Relaxed structures from a DFT study of an O vacancy near the interface of amorphous HfO2 on amorphous In2O3

They can include metastable forms and reference structures, such as a clean host or a free molecule. Learned potentials proposed many of the starting structures, and made any amorphous part.

A reaction's end (HHf40In52O157, charge +1), relaxed in r2SCAN:
250
Lattice="11 0 0 0 11 0 0 0 26.2338" pbc="T T T"
Hf 7.707 8.154 0.203
Hf 5.653 5.447 0.334
O 9.52 7.158 0.251
O 5.822 9.463 0.265
O 10.981 4.601 0.431
In 1.833 5.698 0.512
O 3.947 6.415 0.493
In 9.813 0.244 0.622
O 1.048 0.839 0.566
O 7.707 0.903 0.737
O 2.705 3.689 0.987
O 2.784 9.678 1.102
In 5.707 0.337 1.394
In 0.752 2.92 1.413
In 4.284 8.267 1.367
O 3.761 1.276 1.588
O 6.559 7.143 1.629
O 8.666 9.366 1.642
O 9.891 2.001 1.882
In 10.74 8.311 1.867
In 7.901 2.856 2.042
O 1.544 7.231 2.041
O 5.575 4.584 2.116
In 2.112 0.146 2.444
O 6.08 2.002 2.646
In 4.176 3.055 2.703
O 0.999 4.754 2.925
O 0.208 10.151 3.05
O 8.188 4.666 3.164
O 5.623 10.145 3.225
O 1.355 1.946 3.285
In 7.497 9.167 3.306
O 4.3 7.436 3.356
In 6.378 5.972 3.469
In 10.126 5.33 3.597
O 10 7.443 3.7
In 2.364 6.398 3.753
In 10.278 1.413 3.903
O 8.235 1.93 4.067
O 3.49 4.488 4.179
O 7.118 7.589 4.5
O 2.696 10.514 4.471
In 6.337 0.912 4.564
O 4.346 1.967 4.648
In 1.551 3.587 4.668
O 10.396 3.411 4.761
In 4.263 9.004 4.813
O 7.893 10.379 4.943
In 0.803 9.547 5.015
O 2.259 8.002 5.227
In 8.228 3.622 5.362
O 6.357 5.003 5.415
O 1.282 5.559 5.603
In 8.918 7.521 5.613
O 10.714 0.42 5.66
O 9.21 5.495 5.69
In 4.774 3.668 5.825
In 3.202 0.819 6.1
O 6.703 2.382 6.222
O 5.115 10.654 6.156
O 1.85 2.503 6.411
O 10.37 8.84 6.458
O 4.625 7.854 6.608
In 8.998 10.518 6.65
In 2.632 6.69 6.947
In 10.738 4.928 7
In 6.003 6.268 7.168
O 7.582 7.827 7.205
O 4.136 5.136 7.26
O 9.712 3.05 7.434
In 0.334 1.528 7.475
O 4.204 2.27 7.475
O 1.865 10.823 7.546
In 5.985 1.277 7.828
In 5.746 9.237 7.859
O 7.402 10.702 8.075
O 1.483 4.882 8.208
O 10.117 0.06 8.387
O 10.118 6.388 8.394
In 2.982 3.563 8.546
O 1.723 7.643 8.532
In 0.356 9.201 8.537
O 7.291 5.041 8.581
O 4.68 10.842 8.96
In 8.279 7.089 9.088
O 5.923 7.525 9.105
In 8.584 3.262 9.175
O 1.482 2.087 9.327
In 2.634 0.234 9.527
O 6.615 2.28 9.608
In 0.795 6.074 9.731
O 9.555 8.813 9.694
In 8.609 10.723 9.984
O 10.264 4.323 10.114
O 4.07 4.107 10.198
In 6.058 4.442 10.19
O 1.339 9.882 10.386
O 9.307 1.756 10.622
In 5.511 0.653 10.799
H 9.656 4.596 10.835
O 6.653 9.892 10.814
In 0.413 2.738 11.025
O 7.939 7.208 11.182
In 5.67 7.905 11.161
O 3.542 1.016 11.284
O 7.923 4.215 11.297
O 3.543 7.358 11.265
O 1.632 4.632 11.443
O 0.446 7.087 11.48
O 5.741 5.808 11.772
In 9.689 8.258 11.79
In 3.625 5.351 11.944
In 1.97 8.564 11.882
O 8.942 10.273 12.108
In 8.06 2.436 12.324
O 6.532 1.095 12.513
O 0.939 1.734 12.814
In 7.678 5.81 12.791
In 0.112 5.355 12.939
In 3.066 2.155 12.966
O 4.383 3.687 13.139
O 5.825 8.586 13.188
O 0.212 9.079 13.248
In 7.106 10.194 13.249
O 9.449 6.895 13.456
O 3.121 9.067 13.548
In 10.25 10.898 13.592
O 9.329 1.798 13.886
O 7.162 3.536 14.046
O 4.006 6.081 14.188
O 1.498 4.001 14.263
O 3.629 1.002 14.586
O 6.771 6.023 14.639
O 0.835 6.49 14.599
Hf 0.19 2.623 14.738
Hf 4.5 8.103 14.742
Hf 5.354 4.381 14.802
O 8.883 9.45 14.77
In 2.215 10.419 14.806
Hf 10.475 7.942 15.043
O 6.945 0.431 15.125
O 0.496 0.542 15.168
Hf 7.922 2.335 15.545
Hf 2.405 5.547 15.518
O 9.71 3.761 15.567
O 1.126 8.858 15.745
O 6.158 8.462 15.837
O 3.559 3.903 15.927
O 3.842 9.786 16.079
Hf 4.91 0.674 16.181
O 5.892 2.688 16.202
O 9.283 6.622 16.269
O 3.304 7.229 16.32
O 9.167 1.026 16.504
Hf 7.159 6.915 16.467
O 0.897 2.449 16.631
Hf 8.141 10.245 16.561
O 5.667 5.446 16.726
O 10.142 9.779 17.144
Hf 9.415 4.81 17.262
O 1.681 5.103 17.347
O 8.029 3.337 17.39
Hf 2.274 8.583 17.392
O 6.23 10.76 17.442
Hf 0.062 0.727 17.478
O 3.677 1.251 17.612
Hf 2.565 3.168 17.663
O 7.945 8.473 17.715
O 1.626 10.488 17.854
Hf 6.234 4.07 17.99
O 0.64 7.549 18.119
O 7.669 5.686 18.231
O 4.396 3.512 18.546
O 10.586 4.496 18.786
Hf 9.961 8.672 18.849
O 8.378 10.54 18.836
O 1.49 1.708 18.979
O 10.06 1.608 19.057
Hf 6.54 9.744 19.124
O 3.204 9.094 19.19
O 5.859 7.878 19.322
Hf 2.938 0.208 19.377
Hf 1.187 5.874 19.359
O 3.123 6.33 19.532
O 2.12 3.946 19.623
O 9.031 7.257 19.917
O 4.97 10.805 19.898
Hf 0.227 2.974 20.137
O 6.139 4.514 20.069
Hf 7.147 6.448 20.211
O 10.486 9.976 20.254
Hf 8.908 0.666 20.453
Hf 4.096 3.715 20.523
Hf 4.024 7.708 20.486
O 7.188 1.856 20.615
O 0.477 7.488 20.614
O 3.664 1.758 20.789
O 7.154 10.274 21.08
O 0.283 4.961 21.171
O 1.933 10.787 21.199
O 8.432 5.175 21.286
O 9.57 2.541 21.36
O 5.479 6.704 21.476
Hf 5.619 0.826 21.556
Hf 0.85 9.144 21.731
Hf 7.447 3.542 21.847
Hf 9.891 6.575 21.835
O 1.083 2.513 21.989
O 3.188 4.761 21.97
O 7.795 7.626 22.009
O 2.777 8.106 22.011
O 5.364 2.904 22.157
O 9.304 0.167 22.394
O 10.01 8.567 22.633
O 4.247 10.958 22.728
Hf 2.459 1.1 22.818
Hf 8.042 9.592 22.887
Hf 1.311 4.48 23.009
O 6.449 4.834 23.189
O 0.672 6.508 23.174
Hf 10.22 1.829 23.3
Hf 6.452 6.853 23.366
O 6.772 0.374 23.528
O 8.198 2.831 23.537
Hf 4.431 4.43 23.612
O 6.153 8.88 23.637
O 0.797 0.631 23.809
O 2.987 2.852 23.808
O 1.162 9.075 23.807
O 9.247 6.305 23.891
O 4.53 6.477 23.91
O 10.756 3.698 24.012
Hf 2.615 7.343 23.977
O 2.49 5.255 24.507
Hf 5.015 10.333 24.535
Hf 10.473 7.902 24.673
O 8.582 9.04 24.798
O 3.123 0.456 24.858
O 3.523 8.933 24.907
O 9.346 1.173 25.035
Hf 7.411 1.805 25.106
In 9.399 4.79 25.345
O 6.889 6.583 25.386
O 4.991 3.885 25.489
O 5.47 1.139 25.597
O 1.282 7.398 25.591
Hf 1.778 10.108 25.558
In 3.539 2.261 25.872
O 7.792 3.675 26.215
O 10.87 9.507 26.23

A reaction's end (HHf40In52O157, charge +1), relaxed in r2SCAN:
250
Lattice="11 0 0 0 11 0 0 0 26.2338" pbc="T T T"
O 9.521 7.151 0.213
Hf 7.703 8.178 0.18
O 5.883 9.486 0.157
Hf 5.61 5.489 0.327
O 0.013 4.615 0.406
In 1.851 5.727 0.495
O 3.943 6.49 0.531
In 9.831 0.262 0.645
O 1.048 0.833 0.572
O 7.714 0.918 0.746
O 2.714 3.704 0.986
O 2.81 9.649 1.101
In 5.711 0.333 1.367
In 0.755 2.937 1.421
In 4.404 8.329 1.483
O 3.762 1.276 1.576
O 6.514 7.19 1.616
O 8.657 9.361 1.619
O 9.884 2.033 1.905
In 10.72 8.309 1.858
O 1.485 7.185 2.048
In 7.882 2.877 2.053
O 5.615 4.552 2.08
In 2.112 0.129 2.442
O 6.092 1.94 2.683
In 4.201 3.037 2.696
O 0.957 4.691 2.945
O 5.465 9.903 2.984
O 0.196 10.14 3.017
O 8.17 4.689 3.188
O 1.329 1.925 3.29
In 7.438 9.174 3.261
O 4.301 7.312 3.413
In 6.273 6 3.475
In 10.115 5.339 3.608
In 2.345 6.362 3.739
O 9.972 7.44 3.68
In 10.259 1.464 3.939
O 8.234 2.007 4.104
O 3.502 4.456 4.15
O 7.069 7.611 4.479
O 2.672 10.513 4.465
In 6.35 0.963 4.644
O 4.358 1.956 4.66
In 1.595 3.539 4.66
In 4.222 8.96 4.805
O 10.416 3.432 4.927
O 7.847 10.42 4.873
In 0.775 9.547 4.99
O 2.226 7.993 5.192
In 8.142 3.716 5.346
O 6.316 5.03 5.416
O 1.323 5.531 5.584
In 8.869 7.548 5.561
O 10.687 0.429 5.673
O 9.204 5.535 5.72
In 4.761 3.657 5.842
In 3.241 0.784 6.116
O 5.108 10.577 6.055
O 6.709 2.416 6.279
O 1.891 2.492 6.435
O 10.331 8.837 6.441
O 4.569 7.84 6.644
In 8.963 10.524 6.623
In 10.777 4.793 6.873
In 2.624 6.695 6.914
O 4.093 5.122 7.243
In 5.958 6.276 7.202
O 7.563 7.858 7.178
In 0.33 1.536 7.495
O 4.252 2.236 7.506
O 1.87 10.796 7.541
O 9.837 3.081 7.717
In 5.73 9.297 7.801
In 6.102 1.424 8.014
O 7.408 10.74 8.083
O 1.435 4.85 8.219
O 10.117 0.044 8.387
O 1.529 7.587 8.423
In 2.976 3.553 8.505
In 0.388 9.295 8.482
O 7.209 5.085 8.608
O 9.825 5.874 8.632
O 4.716 10.842 8.981
In 8.175 7.171 9.093
O 5.948 7.617 9.109
O 1.542 2.046 9.316
In 2.693 0.227 9.505
In 9.055 3.95 9.456
In 0.659 6.081 9.633
O 9.61 8.736 9.657
O 6.505 2.187 9.916
In 8.648 10.752 9.966
O 4.051 4.212 10.121
In 6.063 4.308 10.168
O 1.366 9.881 10.367
O 9.405 1.802 10.647
In 5.443 0.588 10.923
O 10.65 4.443 10.89
O 6.673 9.884 10.901
In 0.458 2.51 11.031
O 7.972 7.262 11.245
In 5.689 7.906 11.165
O 7.935 4.205 11.287
O 3.6 7.332 11.276
O 3.469 0.966 11.359
O 0.64 7.031 11.441
O 5.808 5.793 11.717
In 9.786 8.177 11.733
In 2.059 8.585 11.824
O 2.028 4.079 11.94
In 3.751 5.328 11.941
O 9.004 10.229 12.075
In 8 2.353 12.19
O 6.523 1.028 12.636
In 7.69 5.774 12.747
In 0.43 5.324 12.763
O 0.87 1.629 12.924
In 3.038 2.301 12.917
O 4.576 3.645 13.144
O 5.828 8.534 13.221
O 0.178 8.99 13.201
In 7.154 10.108 13.202
O 9.64 6.485 13.369
O 3.112 9.069 13.541
In 10.266 10.868 13.57
O 9.303 1.826 13.848
O 7.233 3.564 14.021
O 4.056 6.053 14.208
O 1.216 4.042 14.399
O 1.026 6.561 14.437
O 3.572 1.071 14.57
O 6.861 6.021 14.647
Hf 4.484 8.083 14.734
Hf 0.134 2.481 14.766
Hf 5.396 4.386 14.794
H 9.448 4.634 14.807
O 8.919 9.364 14.786
In 2.222 10.443 14.767
Hf 10.555 7.851 14.941
O 6.971 0.396 15.147
O 0.484 0.457 15.219
O 9.646 3.928 15.447
Hf 7.836 2.266 15.469
Hf 2.415 5.536 15.529
O 1.074 8.847 15.739
O 3.528 3.877 15.878
O 6.099 8.419 15.874
O 3.808 9.792 16.056
Hf 4.871 0.675 16.15
O 5.867 2.676 16.165
O 9.341 6.584 16.25
O 3.286 7.224 16.317
O 9.223 1.096 16.423
Hf 7.17 6.927 16.46
Hf 8.183 10.265 16.576
O 0.816 2.473 16.66
O 5.689 5.449 16.742
O 10.145 9.861 17.237
O 8.039 3.345 17.309
Hf 9.371 4.855 17.371
O 1.686 5.102 17.351
Hf 2.283 8.612 17.369
O 6.19 10.73 17.398
Hf 0.058 0.728 17.532
O 3.665 1.258 17.591
Hf 2.553 3.157 17.655
O 7.994 8.485 17.689
O 1.645 10.501 17.855
Hf 6.239 4.058 17.987
O 0.675 7.543 18.111
O 7.697 5.683 18.244
O 4.391 3.525 18.514
O 10.587 4.524 18.821
O 8.305 10.656 18.786
Hf 10.023 8.637 18.86
O 1.49 1.711 18.985
O 10.05 1.649 19.065
Hf 6.526 9.764 19.1
O 3.219 9.089 19.167
O 5.88 7.878 19.306
Hf 2.944 0.21 19.387
Hf 1.222 5.881 19.37
O 3.157 6.312 19.549
O 2.123 3.946 19.61
O 9.025 7.264 19.905
O 4.969 10.808 19.895
O 6.133 4.531 20.045
Hf 0.236 2.983 20.163
Hf 7.139 6.468 20.24
O 10.469 9.992 20.233
Hf 8.89 0.686 20.441
Hf 4.098 3.732 20.51
Hf 4.038 7.721 20.481
O 7.179 1.882 20.602
O 0.467 7.512 20.585
O 3.675 1.774 20.761
O 7.164 10.284 21.052
O 0.307 4.975 21.174
O 1.931 10.799 21.186
O 8.446 5.17 21.262
O 9.568 2.553 21.364
O 5.476 6.723 21.483
Hf 5.622 0.84 21.559
Hf 0.85 9.16 21.73
Hf 9.892 6.578 21.834
Hf 7.456 3.549 21.851
O 1.093 2.526 21.987
O 3.191 4.763 21.964
O 7.798 7.617 21.996
O 2.769 8.112 21.986
O 5.362 2.918 22.148
O 9.299 0.178 22.379
O 10.008 8.576 22.611
O 4.237 10.98 22.711
Hf 2.456 1.108 22.831
Hf 8.037 9.607 22.864
Hf 1.314 4.487 23.022
O 6.455 4.851 23.164
O 0.67 6.522 23.17
Hf 10.21 1.833 23.309
Hf 6.466 6.866 23.384
O 6.766 0.382 23.498
O 8.191 2.828 23.533
Hf 4.44 4.436 23.603
O 6.141 8.891 23.577
O 0.788 0.643 23.793
O 2.984 2.864 23.809
O 1.164 9.092 23.786
O 9.24 6.313 23.867
O 4.544 6.481 23.922
O 10.747 3.711 24.001
Hf 2.625 7.361 23.964
O 2.496 5.274 24.504
Hf 5.023 10.339 24.522
Hf 10.476 7.92 24.658
O 8.572 9.032 24.764
O 3.116 0.457 24.861
O 3.531 8.95 24.858
O 9.346 1.163 25.036
Hf 7.42 1.822 25.122
In 9.407 4.83 25.363
O 6.899 6.574 25.388
O 4.988 3.912 25.481
O 5.473 1.163 25.58
O 1.303 7.441 25.576
Hf 1.797 10.079 25.581
In 3.536 2.269 25.872
O 7.826 3.661 26.207
O 10.863 9.512 26.207

A reaction's end (HHf40In52O157, charge +1), relaxed in r2SCAN:
250
Lattice="11 0 0 0 11 0 0 0 26.2338" pbc="T T T"
O 9.521 7.155 0.23
Hf 7.708 8.151 0.195
O 5.813 9.457 0.245
Hf 5.668 5.439 0.312
O 10.986 4.597 0.412
In 1.842 5.683 0.463
O 3.956 6.402 0.458
In 9.807 0.251 0.639
O 1.028 0.845 0.564
O 7.697 0.913 0.732
O 2.69 3.685 0.983
O 2.753 9.677 1.084
In 4.249 8.261 1.321
In 5.692 0.335 1.38
In 0.731 2.925 1.425
O 3.742 1.273 1.576
O 6.559 7.12 1.583
O 8.661 9.372 1.613
In 10.753 8.296 1.837
O 9.869 2.014 1.908
In 7.879 2.881 2.037
O 1.547 7.185 2.006
O 5.581 4.568 2.087
In 2.09 0.145 2.441
O 6.064 2 2.635
In 4.17 3.055 2.688
O 0.944 4.711 2.954
O 0.204 10.123 3.017
O 8.167 4.691 3.172
O 5.602 10.159 3.218
O 1.309 1.932 3.307
O 4.304 7.417 3.315
In 7.494 9.217 3.287
In 6.302 6.015 3.435
In 10.098 5.337 3.616
In 2.359 6.374 3.727
O 10.005 7.448 3.677
In 10.235 1.456 3.954
O 8.21 2 4.073
O 3.474 4.484 4.153
In 6.325 0.935 4.549
O 7.076 7.628 4.461
O 2.681 10.511 4.471
O 4.307 1.96 4.647
In 1.563 3.563 4.671
In 4.25 8.998 4.773
O 10.385 3.424 4.934
O 7.907 10.431 4.915
In 0.778 9.531 4.983
O 2.249 7.987 5.181
In 8.118 3.699 5.347
O 6.289 5.012 5.348
In 8.882 7.56 5.55
O 1.296 5.538 5.625
O 10.713 0.431 5.684
O 9.18 5.538 5.713
In 4.745 3.642 5.834
In 3.183 0.809 6.109
O 6.657 2.386 6.217
O 5.111 10.655 6.169
O 1.876 2.538 6.463
O 10.358 8.824 6.456
O 4.59 7.833 6.593
In 8.997 10.504 6.654
In 10.739 4.834 6.913
In 2.615 6.705 6.919
In 5.991 6.256 7.109
O 4.08 5.118 7.243
O 7.565 7.822 7.165
In 0.302 1.582 7.51
O 4.233 2.252 7.55
O 1.845 10.838 7.566
O 9.822 3.119 7.748
In 5.995 1.143 7.776
In 5.713 9.198 7.83
O 7.425 10.59 8.1
O 1.365 4.856 8.309
O 10.112 0.094 8.41
O 7.207 4.989 8.368
O 1.528 7.583 8.445
In 2.911 3.567 8.494
In 0.407 9.317 8.499
O 9.803 5.881 8.693
O 4.653 10.71 9.009
In 8.196 7.214 9.1
O 5.971 7.521 9.115
O 1.498 2.089 9.347
In 2.662 0.267 9.529
In 9.017 3.974 9.502
O 6.57 1.904 9.633
In 5.989 3.912 9.618
O 9.64 8.773 9.628
In 0.634 6.119 9.716
In 8.626 10.91 9.955
O 4.086 4.208 10.108
O 1.396 9.87 10.393
O 9.386 1.971 10.693
In 5.436 0.587 10.879
In 0.452 2.709 11.049
O 7.55 4.181 11.037
O 6.618 9.867 10.974
O 10.47 4.581 11.09
In 5.676 7.962 11.128
O 8.03 7.348 11.228
O 3.482 1.054 11.331
O 3.662 7.313 11.291
H 6.567 5.219 11.549
O 0.692 7.091 11.514
In 9.888 8.325 11.715
O 1.977 4.208 11.877
In 3.809 5.305 11.934
In 2.138 8.617 11.871
O 5.924 5.871 11.966
O 9.054 10.319 11.986
In 7.966 2.576 12.287
O 6.587 1.085 12.514
O 0.857 1.717 12.88
In 3.001 2.342 12.927
In 0.344 5.461 12.9
O 4.529 3.681 13.159
In 7.59 6.671 13.151
O 0.322 9.176 13.235
In 7.209 10.201 13.186
O 6.093 8.362 13.27
In 10.389 0.049 13.387
O 9.649 6.934 13.436
O 3.321 9.144 13.5
O 9.302 1.845 13.853
O 7.144 3.479 14.081
O 4.074 6.088 14.227
O 1.272 4.088 14.376
O 3.587 1.1 14.558
O 0.9 6.595 14.628
O 8.84 9.413 14.662
In 2.257 10.467 14.729
Hf 0.118 2.584 14.815
Hf 5.395 4.351 14.845
Hf 4.532 8.112 14.811
O 6.873 5.933 14.87
O 6.923 0.402 15.111
Hf 10.516 8.073 15.115
O 0.482 0.509 15.189
Hf 7.904 2.304 15.543
Hf 2.429 5.567 15.538
O 9.652 3.756 15.561
O 1.241 8.909 15.711
O 3.523 3.871 15.887
O 6.188 8.45 15.886
O 3.87 9.813 16.046
Hf 4.897 0.689 16.147
O 5.878 2.673 16.228
O 9.268 6.657 16.317
O 3.351 7.244 16.339
O 9.171 0.963 16.472
Hf 8.113 10.2 16.489
O 0.852 2.429 16.686
Hf 7.126 6.901 16.653
O 5.618 5.421 16.848
O 10.117 9.608 16.978
Hf 9.404 4.809 17.252
O 8.028 3.313 17.394
O 1.72 5.105 17.352
Hf 2.281 8.588 17.403
O 6.235 10.776 17.43
Hf 0.043 0.691 17.465
O 3.644 1.219 17.586
Hf 2.566 3.151 17.662
O 7.927 8.484 17.765
O 1.559 10.447 17.918
Hf 6.241 4.022 18.041
O 0.653 7.545 18.079
O 7.692 5.638 18.299
O 4.396 3.442 18.557
O 10.602 4.497 18.755
Hf 9.945 8.661 18.817
O 8.436 10.537 18.781
O 10.066 1.613 19.033
O 1.504 1.707 18.989
Hf 6.568 9.753 19.1
O 3.245 9.115 19.162
Hf 1.195 5.872 19.345
O 5.878 7.871 19.284
Hf 2.945 0.213 19.382
O 3.122 6.359 19.503
O 2.129 3.95 19.616
O 9.031 7.268 19.911
O 4.988 10.803 19.897
Hf 0.231 2.972 20.123
O 6.113 4.508 20.099
Hf 7.144 6.449 20.244
O 10.486 9.97 20.218
Hf 8.922 0.661 20.433
Hf 4.091 3.691 20.529
Hf 4.031 7.725 20.463
O 7.192 1.853 20.593
O 0.479 7.484 20.581
O 3.659 1.74 20.802
O 7.192 10.271 21.044
O 0.285 4.954 21.153
O 1.928 10.781 21.19
O 9.575 2.529 21.344
O 8.444 5.161 21.27
O 5.472 6.734 21.466
Hf 5.633 0.816 21.559
Hf 0.847 9.138 21.706
Hf 7.449 3.534 21.837
Hf 9.902 6.564 21.82
O 1.085 2.509 21.974
O 3.193 4.764 21.957
O 7.796 7.608 22.006
O 2.776 8.112 21.983
O 5.368 2.882 22.163
O 9.316 0.16 22.377
O 10.01 8.562 22.607
O 4.245 10.95 22.716
Hf 2.461 1.095 22.809
Hf 8.049 9.59 22.87
Hf 1.313 4.471 22.993
O 0.688 6.51 23.138
O 6.44 4.845 23.152
Hf 10.217 1.824 23.296
Hf 6.438 6.864 23.366
O 6.775 0.373 23.502
O 8.197 2.83 23.528
Hf 4.431 4.426 23.601
O 6.145 8.889 23.604
O 0.797 0.636 23.809
O 2.98 2.854 23.793
O 1.159 9.079 23.782
O 9.272 6.299 23.872
O 4.522 6.477 23.893
O 10.755 3.698 23.994
Hf 2.609 7.347 23.952
O 2.487 5.253 24.491
Hf 5.009 10.33 24.525
Hf 10.471 7.906 24.653
O 3.12 0.458 24.846
O 8.572 9.025 24.771
O 3.514 8.933 24.894
O 9.34 1.168 25.031
Hf 7.408 1.807 25.103
In 9.402 4.796 25.337
O 6.904 6.574 25.357
O 4.99 3.875 25.47
Hf 1.76 10.119 25.538
O 5.467 1.134 25.579
O 1.277 7.397 25.564
In 3.527 2.261 25.864
O 7.783 3.684 26.2
O 10.858 9.51 26.201

A reaction's end (HHf40In52O157, charge +1), relaxed in r2SCAN:
250
Lattice="11 0 0 0 11 0 0 0 26.2338" pbc="T T T"
Hf 7.715 8.149 0.19
Hf 5.669 5.429 0.315
O 9.525 7.164 0.257
O 5.829 9.469 0.271
O 10.974 4.589 0.412
In 1.837 5.675 0.469
O 3.955 6.391 0.5
In 9.812 0.243 0.643
O 1.035 0.835 0.585
O 7.701 0.915 0.752
O 2.694 3.675 0.994
O 2.773 9.659 1.121
In 4.293 8.257 1.334
In 5.698 0.341 1.401
In 0.731 2.913 1.414
O 3.748 1.27 1.599
O 6.545 7.15 1.614
O 8.664 9.378 1.63
O 9.872 2.005 1.922
In 10.74 8.301 1.851
In 7.881 2.864 2.041
O 1.517 7.176 2.022
O 5.597 4.573 2.108
In 2.096 0.138 2.454
O 6.076 1.994 2.673
In 4.186 3.054 2.688
O 0.948 4.694 2.925
O 0.204 10.125 3.047
O 8.173 4.674 3.186
O 5.604 10.158 3.23
O 1.312 1.925 3.304
O 4.301 7.429 3.348
In 7.484 9.205 3.283
In 6.308 6.018 3.457
In 10.114 5.342 3.594
In 2.363 6.387 3.723
O 9.986 7.446 3.685
In 10.248 1.455 3.957
O 8.217 1.975 4.102
O 3.49 4.494 4.143
O 7.085 7.627 4.471
O 2.67 10.532 4.497
In 6.319 0.918 4.605
In 1.581 3.559 4.644
O 4.325 1.981 4.658
In 4.245 9.012 4.803
O 10.398 3.434 4.907
O 7.903 10.406 4.928
In 0.781 9.548 5.01
O 2.243 8.004 5.19
In 8.13 3.704 5.321
O 6.318 5.053 5.41
O 1.291 5.561 5.538
In 8.878 7.553 5.569
O 10.699 0.436 5.696
O 9.188 5.533 5.685
In 4.763 3.677 5.825
In 3.217 0.823 6.136
O 5.093 10.633 6.126
O 6.679 2.415 6.246
O 1.855 2.515 6.421
O 10.34 8.842 6.449
O 4.577 7.882 6.631
In 8.979 10.527 6.664
In 10.765 4.815 6.853
In 2.604 6.699 6.906
O 4.1 5.16 7.206
In 5.951 6.306 7.207
O 7.566 7.871 7.171
In 0.324 1.558 7.513
O 4.22 2.29 7.492
O 1.867 10.837 7.583
O 9.809 3.095 7.668
In 5.705 9.332 7.849
In 6.053 1.427 7.979
O 1.472 4.924 8.139
O 7.397 10.77 8.072
O 10.109 0.069 8.41
O 1.526 7.618 8.41
In 2.967 3.598 8.528
O 9.825 5.931 8.53
In 0.403 9.328 8.53
O 7.193 5.099 8.611
O 4.691 10.894 8.991
In 8.185 7.187 9.077
O 5.926 7.633 9.091
O 1.53 2.089 9.306
In 9.013 3.958 9.409
In 2.686 0.28 9.575
In 0.646 6.091 9.61
O 9.614 8.762 9.641
O 6.471 2.234 9.84
In 8.613 10.781 10
O 4.046 4.312 10.095
In 6.06 4.327 10.213
O 1.4 9.878 10.389
O 9.385 1.827 10.639
O 10.666 4.451 10.627
O 6.68 9.933 10.796
In 5.46 0.655 10.948
In 0.446 2.582 11.036
O 7.959 7.258 11.181
In 5.715 7.931 11.169
O 7.946 4.224 11.28
O 3.607 7.367 11.264
O 3.492 1.099 11.363
O 0.614 6.985 11.448
O 5.809 5.818 11.729
In 9.777 8.196 11.731
O 1.966 4.153 11.878
In 2.035 8.551 11.881
In 3.728 5.367 11.968
O 9.02 10.221 12.056
In 8.113 2.426 12.301
O 6.631 1.046 12.578
O 0.838 1.594 12.838
In 0.286 5.249 12.797
In 7.715 5.798 12.759
In 2.958 2.392 13.019
O 4.57 3.672 13.123
H 10.21 3.837 13.171
O 5.851 8.614 13.186
O 0.229 9.004 13.175
O 9.572 6.728 13.327
In 7.215 10.16 13.285
In 10.357 10.894 13.5
O 3.135 9.087 13.554
O 9.275 1.681 13.919
O 7.259 3.554 14.04
O 4.046 6.076 14.178
O 1.587 3.855 14.409
O 0.909 6.399 14.498
O 3.604 1.084 14.581
O 6.824 6.04 14.609
Hf 0.145 2.591 14.746
Hf 4.526 8.112 14.74
O 8.914 9.37 14.75
Hf 5.435 4.372 14.789
In 2.245 10.463 14.812
Hf 10.518 7.839 14.939
O 6.957 0.385 15.152
O 0.483 0.505 15.19
Hf 7.939 2.298 15.548
Hf 2.46 5.507 15.514
O 9.694 3.695 15.632
O 1.111 8.809 15.686
O 6.184 8.451 15.838
O 3.639 3.905 15.95
O 3.873 9.795 16.039
Hf 4.927 0.679 16.144
O 5.921 2.678 16.173
O 9.323 6.579 16.226
O 3.322 7.231 16.305
Hf 7.202 6.905 16.447
O 9.165 0.999 16.539
Hf 8.169 10.21 16.554
O 0.885 2.422 16.664
O 5.717 5.455 16.712
O 10.164 9.778 17.174
Hf 9.415 4.778 17.282
O 1.717 5.09 17.345
O 8.023 3.307 17.428
Hf 2.249 8.564 17.354
O 6.239 10.745 17.444
Hf 0.065 0.706 17.487
O 3.704 1.236 17.606
Hf 2.58 3.135 17.638
O 7.978 8.446 17.715
O 1.668 10.482 17.791
Hf 6.243 4.068 17.985
O 0.655 7.524 18.118
O 7.694 5.682 18.232
O 4.411 3.495 18.543
O 10.606 4.48 18.792
Hf 9.974 8.655 18.85
O 8.388 10.508 18.856
O 1.498 1.662 18.998
O 10.063 1.595 19.073
Hf 6.546 9.73 19.114
O 3.182 9.052 19.169
O 5.869 7.861 19.317
Hf 2.947 0.18 19.352
Hf 1.211 5.847 19.352
O 2.127 3.909 19.611
O 3.155 6.269 19.566
O 9.048 7.238 19.927
O 4.963 10.761 19.904
Hf 0.239 2.948 20.135
O 6.151 4.508 20.067
Hf 7.159 6.438 20.205
O 10.513 9.962 20.252
Hf 8.909 0.655 20.458
Hf 4.099 3.708 20.51
Hf 4.034 7.692 20.471
O 7.192 1.844 20.621
O 0.498 7.466 20.61
O 3.69 1.741 20.772
O 7.147 10.269 21.089
O 0.298 4.943 21.174
O 1.959 10.766 21.201
O 8.437 5.165 21.296
O 9.574 2.531 21.371
Hf 5.61 0.817 21.537
O 5.488 6.692 21.477
Hf 0.866 9.126 21.719
Hf 7.455 3.53 21.85
Hf 9.907 6.56 21.828
O 1.09 2.49 21.992
O 3.189 4.738 21.977
O 7.8 7.622 22.01
O 2.798 8.091 22.009
O 5.369 2.899 22.157
O 9.309 0.153 22.397
O 10.023 8.553 22.628
O 4.261 10.958 22.741
Hf 2.459 1.079 22.818
Hf 8.045 9.579 22.883
Hf 1.319 4.464 23.004
O 6.458 4.82 23.202
O 0.685 6.497 23.175
Hf 10.225 1.812 23.304
Hf 6.455 6.842 23.356
O 6.786 0.36 23.555
O 8.204 2.83 23.551
Hf 4.44 4.408 23.605
O 6.16 8.867 23.652
O 0.802 0.618 23.819
O 2.991 2.833 23.812
O 1.178 9.066 23.8
O 9.261 6.296 23.893
O 4.536 6.457 23.913
O 10.763 3.681 24.008
Hf 2.627 7.333 23.968
O 2.49 5.242 24.512
Hf 5.024 10.328 24.54
Hf 10.481 7.892 24.664
O 8.595 9.032 24.793
O 3.123 0.434 24.871
O 3.535 8.914 24.925
O 9.351 1.171 25.052
Hf 7.411 1.787 25.104
In 9.392 4.761 25.321
O 6.9 6.575 25.38
O 4.981 3.871 25.492
O 5.464 1.137 25.608
O 1.292 7.403 25.588
Hf 1.781 10.084 25.559
In 3.526 2.248 25.871
O 7.775 3.684 26.222
O 10.872 9.506 26.229
